Relaxed structures: P42/mnm SnO2(110) on I4/mmm Ca4Sb2O(001)

2 cells of SnO2(110) on 2 of Ca4Sb2O(001), with [1-10] along [1-10]; the film is strained by +3.2% and −1.5% in the plane and −0.9% along its normal. The learned potential PET-MAD placed the film on the substrate, for up to three pairs of terminations. DFT then relaxed up to 6 Å on each side of the interface, with the rest of the substrate held and the rest of the film rigid, and the same atoms of each slab alone.

The strained slab of P42/mnm SnO2(110) alone (48 O and 24 Sn atoms), relaxed in r2SCAN+rVV10:
72
Lattice="4.679 4.679 0 -4.679 4.679 0 0 0 33.6" pbc="T T F"
O 1.061 1.289 7.165
O -1.278 3.629 7.165
Sn -0.109 2.459 8.294
O 1.365 3.932 8.335
Sn -2.448 4.798 8.294
O 3.097 5.664 8.335
O -0.974 6.272 8.335
O 0.757 8.003 8.335
Sn 3.401 3.628 8.581
Sn 1.061 5.968 8.581
O 1.061 1.288 9.745
O -1.279 3.628 9.745
O 3.402 3.63 10.556
O 1.063 5.97 10.556
Sn 1.062 1.29 11.77
O -1.019 1.548 11.822
O 0.804 3.372 11.822
Sn -1.277 3.63 11.77
O -3.359 3.887 11.822
O -1.535 5.711 11.822
Sn 2.232 4.799 11.863
Sn -0.107 7.139 11.863
O 3.402 3.63 13.095
O 1.063 5.97 13.095
O 1.063 1.291 13.847
O -1.276 3.631 13.847
Sn -0.106 2.462 15.136
Sn 3.403 3.632 15.136
O 1.333 3.895 15.136
Sn -2.445 4.801 15.136
O 3.134 5.708 15.134
Sn 1.064 5.972 15.136
O -1.007 6.234 15.136
O 0.794 8.048 15.134
O 1.063 1.291 16.424
O -1.276 3.63 16.424
O 3.403 3.631 17.176
O 1.063 5.97 17.176
Sn 1.064 1.293 18.464
O -1.007 1.556 18.464
O 0.794 3.369 18.463
Sn -1.276 3.632 18.464
O -3.346 3.895 18.464
Sn 2.234 4.801 18.464
O -1.545 5.708 18.463
Sn -0.106 7.141 18.464
O 3.402 3.63 19.752
O 1.063 5.97 19.752
O 1.063 1.291 20.505
O -1.276 3.631 20.505
Sn -0.108 2.459 21.736
Sn -2.447 4.799 21.736
Sn 3.401 3.629 21.827
O 1.321 3.888 21.777
O 3.142 5.709 21.777
Sn 1.062 5.968 21.827
O -1.019 6.228 21.777
O 0.803 8.049 21.777
O 1.06 1.288 23.039
O -1.279 3.628 23.039
O 3.399 3.626 23.857
O 1.06 5.966 23.857
Sn 1.059 1.288 25.023
Sn -1.28 3.628 25.023
O -0.974 1.595 25.282
O 0.752 3.32 25.283
O -3.314 3.934 25.282
Sn 2.229 4.797 25.304
O -1.587 5.659 25.283
Sn -0.111 7.137 25.304
O 3.396 3.625 26.435
O 1.056 5.965 26.435
